Relaxed structures from a DFT study of Mo(C6H6) adsorbed on Mo/N-terminated β-Mo2N(001)

They can include metastable forms and reference structures, such as a clean host or a free molecule. Learned potentials proposed many of the starting structures, and made any amorphous part.

A slab (C6H6Mo73N36), relaxed in rev-vdW-DF2 with the first 72 atoms held:
121
Lattice="12.0037 0 0 -3.0009 9.0027 0 0 0 27.5" pbc="T T F"
Mo 1.511 1.5 6
Mo 7.512 1.5 6
Mo -1.49 4.501 6
Mo 4.511 4.501 6
Mo 1.51 7.502 6
Mo 7.512 7.502 6
N 0.01 0 6.094
N 6.012 0 6.094
N 3.011 3.001 6.094
N 9.013 3.001 6.094
N 0.01 6.002 6.094
N 6.012 6.002 6.094
Mo 4.511 1.5 6.189
Mo 10.513 1.5 6.189
Mo 1.511 4.501 6.189
Mo 7.512 4.501 6.189
Mo -1.49 7.502 6.189
Mo 4.511 7.502 6.189
Mo 3.011 0 7.997
Mo 9.013 0 7.997
Mo 0.01 3.001 7.997
Mo 6.012 3.001 7.997
Mo 3.011 6.002 7.997
Mo 9.013 6.002 7.997
N 1.511 1.5 8.091
N 7.512 1.5 8.091
N -1.49 4.501 8.091
N 4.511 4.501 8.091
N 1.51 7.502 8.091
N 7.512 7.502 8.091
Mo 0.01 0 8.185
Mo 6.012 0 8.185
Mo 3.011 3.001 8.185
Mo 9.013 3.001 8.185
Mo 0.01 6.002 8.185
Mo 6.012 6.002 8.185
Mo 4.511 1.5 9.993
Mo 10.513 1.5 9.993
Mo 1.511 4.501 9.993
Mo 7.512 4.501 9.993
Mo -1.49 7.502 9.993
Mo 4.511 7.502 9.993
N 3.011 0 10.088
N 9.013 0 10.088
N 0.01 3.001 10.088
N 6.012 3.001 10.088
N 3.011 6.002 10.088
N 9.013 6.002 10.088
Mo 1.511 1.5 10.182
Mo 7.512 1.5 10.182
Mo -1.49 4.501 10.182
Mo 4.511 4.501 10.182
Mo 1.51 7.502 10.182
Mo 7.512 7.502 10.182
Mo 0.01 0 11.99
Mo 6.012 0 11.99
Mo 3.011 3.001 11.99
Mo 9.013 3.001 11.99
Mo 0.01 6.002 11.99
Mo 6.012 6.002 11.99
N 4.511 1.5 12.084
N 10.513 1.5 12.084
N 1.511 4.501 12.084
N 7.512 4.501 12.084
N -1.49 7.502 12.084
N 4.511 7.502 12.084
Mo 3.011 0 12.178
Mo 9.013 0 12.178
Mo 0.01 3.001 12.178
Mo 6.012 3.001 12.178
Mo 3.011 6.002 12.178
Mo 9.013 6.002 12.178
N 9.02 2.985 14.049
Mo 7.483 1.512 14.101
N 2.997 3.012 14.057
N 0.009 5.999 14.061
N 6.011 5.997 14.052
Mo 7.532 7.471 14.099
N -2.991 8.998 14.05
N 3.004 9 14.051
Mo 1.493 1.509 14.16
Mo 4.509 1.521 14.245
Mo 10.554 1.531 14.243
Mo -1.48 4.486 14.163
Mo 4.507 4.524 14.163
Mo 7.523 4.492 14.245
Mo 1.524 7.505 14.16
Mo 1.477 4.473 14.25
Mo -1.496 7.49 14.258
Mo 4.494 7.486 14.272
Mo 2.99 -0.001 15.976
Mo 0.008 2.991 15.995
Mo 3.033 2.978 16.049
Mo 6.005 2.985 15.98
Mo 9.021 3.046 16.045
Mo 3.027 6.029 16.049
Mo 9.011 5.989 15.978
Mo 0.051 0.006 16.051
Mo 0 6.004 16.056
Mo 5.994 5.989 16.091
Mo 2.997 8.993 16.091
Mo 5.993 8.975 16.103
N 7.515 1.566 16.233
N 7.585 7.488 16.225
N 1.515 1.518 16.341
N -1.466 4.497 16.344
N 4.508 4.472 16.306
N 1.464 7.519 16.301
Mo 4.676 7.671 17.747
H 2.635 5.486 18.797
H 5.067 4.891 19.086
C 3.36 6.257 19.081
H 1.887 7.87 19.116
C 4.732 5.914 19.261
C 2.929 7.601 19.284
C 5.659 6.909 19.701
C 3.865 8.586 19.724
H 6.713 6.654 19.811
H 6.541 0.615 19.854
C 5.218 8.232 19.952
H 5.936 8.996 20.247

A slab (C6H6Mo73N36), relaxed in rev-vdW-DF2 with the first 72 atoms held:
121
Lattice="12.0037 0 0 -3.0009 9.0027 0 0 0 27.5" pbc="T T F"
Mo 1.511 1.5 6
Mo 7.512 1.5 6
Mo -1.49 4.501 6
Mo 4.511 4.501 6
Mo 1.51 7.502 6
Mo 7.512 7.502 6
N 0.01 0 6.094
N 6.012 0 6.094
N 3.011 3.001 6.094
N 9.013 3.001 6.094
N 0.01 6.002 6.094
N 6.012 6.002 6.094
Mo 4.511 1.5 6.189
Mo 10.513 1.5 6.189
Mo 1.511 4.501 6.189
Mo 7.512 4.501 6.189
Mo -1.49 7.502 6.189
Mo 4.511 7.502 6.189
Mo 3.011 0 7.997
Mo 9.013 0 7.997
Mo 0.01 3.001 7.997
Mo 6.012 3.001 7.997
Mo 3.011 6.002 7.997
Mo 9.013 6.002 7.997
N 1.511 1.5 8.091
N 7.512 1.5 8.091
N -1.49 4.501 8.091
N 4.511 4.501 8.091
N 1.51 7.502 8.091
N 7.512 7.502 8.091
Mo 0.01 0 8.185
Mo 6.012 0 8.185
Mo 3.011 3.001 8.185
Mo 9.013 3.001 8.185
Mo 0.01 6.002 8.185
Mo 6.012 6.002 8.185
Mo 4.511 1.5 9.993
Mo 10.513 1.5 9.993
Mo 1.511 4.501 9.993
Mo 7.512 4.501 9.993
Mo -1.49 7.502 9.993
Mo 4.511 7.502 9.993
N 3.011 0 10.088
N 9.013 0 10.088
N 0.01 3.001 10.088
N 6.012 3.001 10.088
N 3.011 6.002 10.088
N 9.013 6.002 10.088
Mo 1.511 1.5 10.182
Mo 7.512 1.5 10.182
Mo -1.49 4.501 10.182
Mo 4.511 4.501 10.182
Mo 1.51 7.502 10.182
Mo 7.512 7.502 10.182
Mo 0.01 0 11.99
Mo 6.012 0 11.99
Mo 3.011 3.001 11.99
Mo 9.013 3.001 11.99
Mo 0.01 6.002 11.99
Mo 6.012 6.002 11.99
N 4.511 1.5 12.084
N 10.513 1.5 12.084
N 1.511 4.501 12.084
N 7.512 4.501 12.084
N -1.49 7.502 12.084
N 4.511 7.502 12.084
Mo 3.011 0 12.178
Mo 9.013 0 12.178
Mo 0.01 3.001 12.178
Mo 6.012 3.001 12.178
Mo 3.011 6.002 12.178
Mo 9.013 6.002 12.178
Mo -1.488 4.5 13.988
Mo 1.541 1.466 14.128
N 3.013 2.995 14.058
N 9.006 2.998 14.076
N 0.008 5.996 14.081
N 6.007 6.007 14.059
Mo 7.487 7.533 14.13
N -2.992 9.002 14.054
N 3.008 9.001 14.068
Mo 7.516 1.503 14.173
Mo 4.51 4.503 14.161
Mo 1.509 7.5 14.167
Mo 4.503 1.492 14.268
Mo 10.482 1.484 14.262
Mo 1.522 4.524 14.261
Mo 7.497 4.478 14.256
Mo -1.464 7.516 14.264
Mo 4.517 7.509 14.268
Mo 0.007 0.008 16.045
Mo 9.005 0.003 15.999
Mo 0.013 2.984 16.032
Mo 6.007 3.001 15.988
N -1.498 4.5 16.002
Mo 3.015 5.998 15.988
Mo 8.989 5.997 16.027
Mo 0.009 8.998 15.999
Mo 6.016 0.007 16.064
Mo 2.987 3.018 16.051
Mo 8.955 2.954 16.099
Mo 6.043 5.989 16.052
Mo 0.084 6.073 16.109
N 1.533 1.478 16.322
N 4.514 4.504 16.325
N 7.493 7.532 16.321
N 7.48 1.489 16.389
N 1.555 7.529 16.384
Mo -1.407 4.56 17.952
H 1.034 3.861 19.703
C -0.324 5.567 19.729
H 0.469 6.309 19.665
H -1.933 7.037 19.714
H 11.207 2.151 19.801
H 8.807 2.882 19.835
C -1.041 3.212 19.824
C 9.602 3.626 19.833
C -0.005 4.18 19.766
C 9.281 5.011 19.827
H 8.239 5.328 19.811
C -1.685 5.979 19.776

A slab (C6H6Mo73N36), relaxed in rev-vdW-DF2 with the first 72 atoms held:
121
Lattice="12.0037 0 0 -3.0009 9.0027 0 0 0 27.5" pbc="T T F"
Mo 1.511 1.5 6
Mo 7.512 1.5 6
Mo -1.49 4.501 6
Mo 4.511 4.501 6
Mo 1.51 7.502 6
Mo 7.512 7.502 6
N 0.01 0 6.094
N 6.012 0 6.094
N 3.011 3.001 6.094
N 9.013 3.001 6.094
N 0.01 6.002 6.094
N 6.012 6.002 6.094
Mo 4.511 1.5 6.189
Mo 10.513 1.5 6.189
Mo 1.511 4.501 6.189
Mo 7.512 4.501 6.189
Mo -1.49 7.502 6.189
Mo 4.511 7.502 6.189
Mo 3.011 0 7.997
Mo 9.013 0 7.997
Mo 0.01 3.001 7.997
Mo 6.012 3.001 7.997
Mo 3.011 6.002 7.997
Mo 9.013 6.002 7.997
N 1.511 1.5 8.091
N 7.512 1.5 8.091
N -1.49 4.501 8.091
N 4.511 4.501 8.091
N 1.51 7.502 8.091
N 7.512 7.502 8.091
Mo 0.01 0 8.185
Mo 6.012 0 8.185
Mo 3.011 3.001 8.185
Mo 9.013 3.001 8.185
Mo 0.01 6.002 8.185
Mo 6.012 6.002 8.185
Mo 4.511 1.5 9.993
Mo 10.513 1.5 9.993
Mo 1.511 4.501 9.993
Mo 7.512 4.501 9.993
Mo -1.49 7.502 9.993
Mo 4.511 7.502 9.993
N 3.011 0 10.088
N 9.013 0 10.088
N 0.01 3.001 10.088
N 6.012 3.001 10.088
N 3.011 6.002 10.088
N 9.013 6.002 10.088
Mo 1.511 1.5 10.182
Mo 7.512 1.5 10.182
Mo -1.49 4.501 10.182
Mo 4.511 4.501 10.182
Mo 1.51 7.502 10.182
Mo 7.512 7.502 10.182
Mo 0.01 0 11.99
Mo 6.012 0 11.99
Mo 3.011 3.001 11.99
Mo 9.013 3.001 11.99
Mo 0.01 6.002 11.99
Mo 6.012 6.002 11.99
N 4.511 1.5 12.084
N 10.513 1.5 12.084
N 1.511 4.501 12.084
N 7.512 4.501 12.084
N -1.49 7.502 12.084
N 4.511 7.502 12.084
Mo 3.011 0 12.178
Mo 9.013 0 12.178
Mo 0.01 3.001 12.178
Mo 6.012 3.001 12.178
Mo 3.011 6.002 12.178
Mo 9.013 6.002 12.178
N 9.02 2.985 14.049
Mo 7.483 1.512 14.101
N 2.997 3.012 14.057
N 0.008 5.999 14.061
N 6.011 5.997 14.052
Mo 7.532 7.471 14.098
N -2.991 8.998 14.05
N 3.003 9 14.05
Mo 1.492 1.509 14.159
Mo 4.509 1.521 14.245
Mo 10.554 1.532 14.243
Mo -1.48 4.487 14.163
Mo 4.507 4.525 14.163
Mo 7.523 4.492 14.245
Mo 1.524 7.504 14.16
Mo 1.476 4.473 14.25
Mo -1.497 7.489 14.258
Mo 4.493 7.486 14.273
Mo 2.99 -0.001 15.975
Mo 0.007 2.991 15.995
Mo 3.033 2.977 16.049
Mo 6.005 2.984 15.98
Mo 9.021 3.045 16.045
Mo 3.026 6.028 16.049
Mo 9.011 5.988 15.978
Mo 0.05 0.006 16.051
Mo 0 6.005 16.055
Mo 5.994 5.989 16.091
Mo 2.996 8.994 16.09
Mo 5.992 8.974 16.105
N 7.515 1.566 16.233
N 7.585 7.488 16.225
N 1.515 1.518 16.341
N -1.467 4.497 16.344
N 4.508 4.471 16.305
N 1.463 7.52 16.3
Mo 4.676 7.674 17.748
H 2.624 5.479 18.76
H 5.055 4.884 19.069
C 3.347 6.249 19.053
H 1.872 7.861 19.089
C 4.718 5.905 19.247
C 2.913 7.591 19.265
C 5.638 6.898 19.706
C 3.841 8.573 19.725
H 6.691 6.643 19.825
H 6.514 0.6 19.86
C 5.193 8.219 19.962
H 5.907 8.981 20.271

A slab (C6H6Mo73N36), relaxed in rev-vdW-DF2 with the first 72 atoms held:
121
Lattice="12.0037 0 0 -3.0009 9.0027 0 0 0 27.5" pbc="T T F"
Mo 1.511 1.5 6
Mo 7.512 1.5 6
Mo -1.49 4.501 6
Mo 4.511 4.501 6
Mo 1.51 7.502 6
Mo 7.512 7.502 6
N 0.01 0 6.094
N 6.012 0 6.094
N 3.011 3.001 6.094
N 9.013 3.001 6.094
N 0.01 6.002 6.094
N 6.012 6.002 6.094
Mo 4.511 1.5 6.189
Mo 10.513 1.5 6.189
Mo 1.511 4.501 6.189
Mo 7.512 4.501 6.189
Mo -1.49 7.502 6.189
Mo 4.511 7.502 6.189
Mo 3.011 0 7.997
Mo 9.013 0 7.997
Mo 0.01 3.001 7.997
Mo 6.012 3.001 7.997
Mo 3.011 6.002 7.997
Mo 9.013 6.002 7.997
N 1.511 1.5 8.091
N 7.512 1.5 8.091
N -1.49 4.501 8.091
N 4.511 4.501 8.091
N 1.51 7.502 8.091
N 7.512 7.502 8.091
Mo 0.01 0 8.185
Mo 6.012 0 8.185
Mo 3.011 3.001 8.185
Mo 9.013 3.001 8.185
Mo 0.01 6.002 8.185
Mo 6.012 6.002 8.185
Mo 4.511 1.5 9.993
Mo 10.513 1.5 9.993
Mo 1.511 4.501 9.993
Mo 7.512 4.501 9.993
Mo -1.49 7.502 9.993
Mo 4.511 7.502 9.993
N 3.011 0 10.088
N 9.013 0 10.088
N 0.01 3.001 10.088
N 6.012 3.001 10.088
N 3.011 6.002 10.088
N 9.013 6.002 10.088
Mo 1.511 1.5 10.182
Mo 7.512 1.5 10.182
Mo -1.49 4.501 10.182
Mo 4.511 4.501 10.182
Mo 1.51 7.502 10.182
Mo 7.512 7.502 10.182
Mo 0.01 0 11.99
Mo 6.012 0 11.99
Mo 3.011 3.001 11.99
Mo 9.013 3.001 11.99
Mo 0.01 6.002 11.99
Mo 6.012 6.002 11.99
N 4.511 1.5 12.084
N 10.513 1.5 12.084
N 1.511 4.501 12.084
N 7.512 4.501 12.084
N -1.49 7.502 12.084
N 4.511 7.502 12.084
Mo 3.011 0 12.178
Mo 9.013 0 12.178
Mo 0.01 3.001 12.178
Mo 6.012 3.001 12.178
Mo 3.011 6.002 12.178
Mo 9.013 6.002 12.178
Mo 1.507 1.504 13.99
N 3.007 2.993 14.081
N 9.008 3.005 14.058
Mo 10.486 4.533 14.129
N 0.009 6 14.054
N 6.008 5.998 14.068
Mo 1.54 7.469 14.132
N -3 8.998 14.075
N 3.013 8.996 14.059
Mo 7.509 1.504 14.162
Mo 4.51 4.5 14.164
Mo 7.516 7.505 14.174
Mo 4.523 1.521 14.262
Mo 10.499 1.477 14.255
Mo 1.536 4.513 14.266
Mo 7.518 4.507 14.267
Mo -1.521 7.484 14.262
Mo 4.502 7.493 14.269
N 1.513 1.486 16.005
Mo -0.018 2.989 16.026
Mo 6.017 2.995 15.988
Mo 0.009 6.015 16.046
Mo 3.01 5.995 15.998
Mo 9.004 6 15.998
Mo 0.011 8.98 16.022
Mo 6.007 9 15.986
Mo 5.992 0.017 16.053
Mo 9.045 2.987 16.051
Mo 3.091 3.071 16.111
Mo 6.021 6.009 16.064
Mo 8.96 8.958 16.097
N 7.517 1.503 16.327
N -1.505 4.528 16.32
N 1.537 7.48 16.324
N 4.559 4.529 16.38
N 7.485 7.491 16.389
Mo 1.58 1.625 17.953
H 1.668 4.231 19.589
C 2.841 2.401 19.73
C 0.377 2.482 19.743
H 3.8 2.913 19.665
H -0.548 3.053 19.681
C 1.632 3.149 19.703
H 3.716 0.404 19.81
H 11.378 0.549 19.838
C 2.793 0.981 19.823
C 0.334 1.064 19.839
C 1.541 0.317 19.897
H -1.496 8.232 19.925

A slab (C6H6Mo73N36), relaxed in rev-vdW-DF2 with the first 72 atoms held:
121
Lattice="12.0037 0 0 -3.0009 9.0027 0 0 0 27.5" pbc="T T F"
Mo 1.511 1.5 6
Mo 7.512 1.5 6
Mo -1.49 4.501 6
Mo 4.511 4.501 6
Mo 1.51 7.502 6
Mo 7.512 7.502 6
N 0.01 0 6.094
N 6.012 0 6.094
N 3.011 3.001 6.094
N 9.013 3.001 6.094
N 0.01 6.002 6.094
N 6.012 6.002 6.094
Mo 4.511 1.5 6.189
Mo 10.513 1.5 6.189
Mo 1.511 4.501 6.189
Mo 7.512 4.501 6.189
Mo -1.49 7.502 6.189
Mo 4.511 7.502 6.189
Mo 3.011 0 7.997
Mo 9.013 0 7.997
Mo 0.01 3.001 7.997
Mo 6.012 3.001 7.997
Mo 3.011 6.002 7.997
Mo 9.013 6.002 7.997
N 1.511 1.5 8.091
N 7.512 1.5 8.091
N -1.49 4.501 8.091
N 4.511 4.501 8.091
N 1.51 7.502 8.091
N 7.512 7.502 8.091
Mo 0.01 0 8.185
Mo 6.012 0 8.185
Mo 3.011 3.001 8.185
Mo 9.013 3.001 8.185
Mo 0.01 6.002 8.185
Mo 6.012 6.002 8.185
Mo 4.511 1.5 9.993
Mo 10.513 1.5 9.993
Mo 1.511 4.501 9.993
Mo 7.512 4.501 9.993
Mo -1.49 7.502 9.993
Mo 4.511 7.502 9.993
N 3.011 0 10.088
N 9.013 0 10.088
N 0.01 3.001 10.088
N 6.012 3.001 10.088
N 3.011 6.002 10.088
N 9.013 6.002 10.088
Mo 1.511 1.5 10.182
Mo 7.512 1.5 10.182
Mo -1.49 4.501 10.182
Mo 4.511 4.501 10.182
Mo 1.51 7.502 10.182
Mo 7.512 7.502 10.182
Mo 0.01 0 11.99
Mo 6.012 0 11.99
Mo 3.011 3.001 11.99
Mo 9.013 3.001 11.99
Mo 0.01 6.002 11.99
Mo 6.012 6.002 11.99
N 4.511 1.5 12.084
N 10.513 1.5 12.084
N 1.511 4.501 12.084
N 7.512 4.501 12.084
N -1.49 7.502 12.084
N 4.511 7.502 12.084
Mo 3.011 0 12.178
Mo 9.013 0 12.178
Mo 0.01 3.001 12.178
Mo 6.012 3.001 12.178
Mo 3.011 6.002 12.178
Mo 9.013 6.002 12.178
N -2.983 8.987 14.048
N 5.999 0.012 14.057
N 3.01 2.999 14.061
N 9.014 2.997 14.052
Mo -1.472 4.471 14.101
N 0.011 5.998 14.05
N 6.005 6 14.05
Mo 7.484 7.513 14.104
Mo 1.522 1.485 14.163
Mo 7.51 1.523 14.163
Mo 10.524 1.491 14.244
Mo 4.523 4.506 14.159
Mo -1.45 7.533 14.245
Mo 1.493 7.511 14.16
Mo 4.509 7.523 14.245
Mo 4.479 1.474 14.251
Mo 1.505 4.489 14.258
Mo 7.495 4.487 14.27
Mo 0.018 0.046 16.044
Mo 0.011 2.989 15.978
Mo 6.03 3.029 16.048
Mo 2.992 6.002 15.976
Mo 0.009 8.994 15.995
Mo 3.033 8.981 16.049
Mo 6.006 8.99 15.979
Mo 3.003 3.005 16.056
Mo 8.992 2.99 16.092
Mo 0.051 6.009 16.05
Mo 5.998 5.991 16.093
Mo 8.992 5.973 16.099
N -1.42 4.487 16.226
N 7.514 7.567 16.233
N 1.535 1.497 16.344
N 7.508 1.471 16.308
N 4.465 4.518 16.301
N 1.516 7.521 16.341
Mo 7.662 4.66 17.744
H 5.845 2.374 18.957
H 8.319 1.983 19.192
C 6.511 3.207 19.2
H 4.915 4.697 19.208
C 7.909 2.983 19.335
C 5.98 4.519 19.357
C 8.769 4.072 19.681
C 6.843 5.596 19.72
H 9.844 3.911 19.754
H 6.437 6.601 19.823
C 8.227 5.365 19.903
H 8.89 6.197 20.137
